Relaxed structures from a DFT study of these cases:
- the reaction hexyne → C6H10(CH3)* (in which the surface's Si-C bond parts, with what it took from the surface in brackets; hexyne = 3-hexyne) on methylated amorphous SiO2 (a model of SiOCH), with 2.8 Si-CH3 and 1.4 OH per nm²
- the reaction O-H* + hexyne → O-(hexyne·H)* (hexyne = 3-hexyne) on methylated amorphous SiO2 (a model of SiOCH), with 2.8 Si-CH3 and 1.4 OH per nm²
- 3-hexyne adsorbed on methylated amorphous SiO2 (a model of SiOCH), with 2.8 Si-CH3 and 1.4 OH per nm²

They can include metastable forms and reference structures, such as a clean host or a free molecule. Learned potentials proposed many of the starting structures, and made any amorphous part.

A slab (C4H20O56Si29), relaxed in r2SCAN+rVV10 with the first 34 atoms held:
109
Lattice="12.0481 0 0 -0.1842 12.0409 0 0 0 32.5" pbc="T T F"
H 6.495 8.504 6
H 1.397 2.37 6.221
H 5.891 4.253 6.189
H 11.44 11.547 6.236
O 0.269 11.59 6.618
O 0.771 2.226 6.933
O 8.161 3.645 7.092
H 10.634 4.226 7.212
Si 6.606 3.958 7.436
Si 6.571 8.685 7.449
Si 0.771 0.764 7.654
O 7.192 10.182 7.744
H 2.94 4.14 7.884
Si 9.444 3.98 8.027
O 5.941 2.668 8.148
O 7.549 7.546 8.092
O 5.076 8.57 8.086
O 2.237 0.405 8.21
O 6.488 5.182 8.481
O 9.145 0.083 8.704
O 11.695 0.874 8.784
O 9.067 5.368 8.81
O 3.884 10.753 8.875
O 9.703 2.679 8.951
Si 7.654 6.183 8.968
Si 7.948 10.878 9
Si 3.326 0.06 9.346
Si 10.2 1.178 9.301
Si 4.285 9.267 9.312
O 8.806 9.659 9.647
O 2.968 8.441 9.835
O 6.863 11.426 10.101
O 5.329 9.28 10.562
O 2.308 11.819 10.685
Si 3.015 4.297 9.331
O 3.01 5.892 9.47
O 4.473 1.164 9.663
Si 5.367 2.514 9.67
O 4.383 3.745 9.99
O 1.802 3.595 10.151
O 7.306 6.465 10.516
Si 2.849 7.024 10.581
O 6.538 2.627 10.809
O 10.324 1.085 10.903
Si 9.201 9.481 11.212
O 1.407 6.794 11.291
O 11.727 3.256 11.546
O 10.68 10.029 11.477
O 4.135 7.033 11.583
Si 1.299 3.315 11.667
O 9.019 7.968 11.718
Si 7.091 11.466 11.715
Si 10.468 2.327 11.932
O 9.042 3.151 11.877
Si 4.968 8.402 11.919
Si 7.577 2.412 12.039
Si 7.674 7.092 11.952
Si 2.007 0.295 12.131
O 7.931 0.846 12.064
O 8.178 10.353 12.098
O 1.967 1.928 12.216
O 0.316 11.831 12.332
O 6.409 7.967 12.516
O 1.688 4.575 12.642
O 5.862 11.263 12.744
Si 1.158 6.121 12.754
Si 11.438 10.601 12.78
O 3.974 9.249 12.868
O 8.001 5.964 13.034
O 0.28 9.351 13.28
O 2.733 11.619 13.264
O 10.767 1.803 13.417
O 11.699 6.127 13.357
O 7.067 2.761 13.538
H 9.205 3.892 13.74
O 1.934 7.17 13.742
O 10.421 11.232 13.895
Si 3.353 10.28 13.957
Si 1.136 8.475 14.346
Si 5.962 11.247 14.411
Si 10.313 0.691 14.504
O 9.164 4.28 14.624
Si 8.499 5.774 14.576
H 7.062 9.115 14.704
H 8.274 10.387 14.747
O 8.773 1.02 14.831
O 6.223 0.729 14.927
Si 7.374 1.869 14.91
Si 11.3 6.48 14.938
O 2.259 9.504 14.881
O 4.527 10.716 14.95
O 9.71 6.809 14.954
C 7.265 10.127 15.056
H 6.229 5.468 15.441
O 0.059 7.855 15.38
C 7.098 6.062 15.726
H 6.812 7.115 15.684
H 11.428 4.166 15.766
O 11.136 0.876 15.885
H 11.955 0.394 16.005
H 0.879 5.066 16.066
C 11.836 5.13 16.064
H 7.218 10.126 16.148
C 7.232 2.774 16.496
H 6.316 3.363 16.541
H 8.084 3.417 16.696
H 7.356 5.832 16.76
H 11.521 5.336 17.089
H 7.174 2.017 17.282

A slab (C10H30O56Si29), relaxed in r2SCAN+rVV10 with the first 34 atoms held:
125
Lattice="12.0481 0 0 -0.1842 12.0409 0 0 0 32.5" pbc="T T F"
H 6.495 8.504 6
H 1.397 2.37 6.221
H 5.891 4.253 6.189
H 11.44 11.547 6.236
O 0.269 11.59 6.618
O 0.771 2.226 6.933
O 8.161 3.645 7.092
H 10.634 4.226 7.212
Si 6.606 3.958 7.436
Si 6.571 8.685 7.449
Si 0.771 0.764 7.654
O 7.192 10.182 7.744
H 2.94 4.14 7.884
Si 9.444 3.98 8.027
O 5.941 2.668 8.148
O 7.549 7.546 8.092
O 5.076 8.57 8.086
O 2.237 0.405 8.21
O 6.488 5.182 8.481
O 9.145 0.083 8.704
O 11.695 0.874 8.784
O 9.067 5.368 8.81
O 3.884 10.753 8.875
O 9.703 2.679 8.951
Si 7.654 6.183 8.968
Si 7.948 10.878 9.001
Si 3.326 0.06 9.347
Si 10.2 1.178 9.301
Si 4.285 9.267 9.312
O 8.806 9.659 9.647
O 2.968 8.441 9.835
O 6.863 11.426 10.101
O 5.329 9.28 10.562
O 2.308 11.819 10.685
Si 2.99 4.304 9.325
O 3.004 5.898 9.466
O 4.474 1.164 9.67
Si 5.348 2.531 9.655
O 4.35 3.744 9.985
O 1.772 3.602 10.135
O 7.35 6.465 10.526
Si 2.852 7.027 10.581
O 6.54 2.723 10.747
O 10.305 1.077 10.908
Si 9.283 9.51 11.181
O 1.404 6.796 11.281
O 10.783 10 11.445
O 11.731 3.24 11.559
O 4.137 7.038 11.585
Si 1.302 3.313 11.661
O 9.035 8.024 11.731
Si 7.125 11.474 11.735
O 9.044 3.168 11.835
Si 10.457 2.327 11.928
Si 4.987 8.399 11.925
O 7.795 0.919 12.048
Si 7.547 2.496 11.986
Si 7.721 7.102 11.96
O 8.366 10.517 12.019
Si 2.016 0.299 12.132
O 1.986 1.933 12.205
O 0.329 11.844 12.363
O 6.428 7.945 12.508
O 1.706 4.575 12.627
Si 1.168 6.119 12.741
Si 11.436 10.618 12.792
O 4.004 9.252 12.882
O 6.09 11.063 12.925
O 8.124 5.987 13.035
O 2.751 11.612 13.247
O 10.713 1.819 13.427
O 11.716 6.098 13.362
O 0.222 9.366 13.379
O 7.027 2.923 13.458
H 9.217 3.795 13.683
O 1.935 7.18 13.722
H 8.131 9.791 13.894
O 10.383 11.275 13.856
Si 3.362 10.28 13.959
Si 1.132 8.462 14.371
Si 10.181 0.703 14.479
O 9.193 4.158 14.578
Si 8.561 5.665 14.576
H 8.025 8.17 14.551
Si 5.957 11.337 14.577
O 6.039 0.908 14.709
O 8.623 1.05 14.714
C 8.409 9.17 14.73
Si 7.26 1.971 14.8
H 9.495 9.08 14.764
O 2.268 9.492 14.878
Si 11.399 6.364 14.976
O 4.49 10.763 14.973
O 9.802 6.589 15.107
H 6.263 5.315 15.29
O 0.101 7.776 15.419
C 7.087 5.934 15.646
H 6.762 6.973 15.578
H 11.586 4.041 15.719
O 10.897 0.866 15.923
H 1.08 4.902 15.901
C -0.004 4.988 16.008
C 7.875 9.695 16.013
C 6.952 10.669 16.007
H 11.733 0.421 16.067
C 7.109 2.823 16.417
H 6.217 3.447 16.447
H 7.978 3.42 16.677
H 7.271 5.709 16.696
H 9.064 8.177 16.865
H 5.876 0.042 17.042
H 11.829 5.166 17.063
H 6.985 2.049 17.173
C 8.464 9.011 17.233
C 6.399 11.289 17.293
H 8.385 0.419 17.657
H 9.182 9.687 17.712
H 6.655 7.942 17.796
H 5.799 10.548 17.83
C 7.468 11.878 18.22
C 7.483 8.468 18.275
H 8.017 11.109 18.759
H 7.996 7.759 18.928
H 7.057 9.242 18.91
H 7.194 0.49 18.966
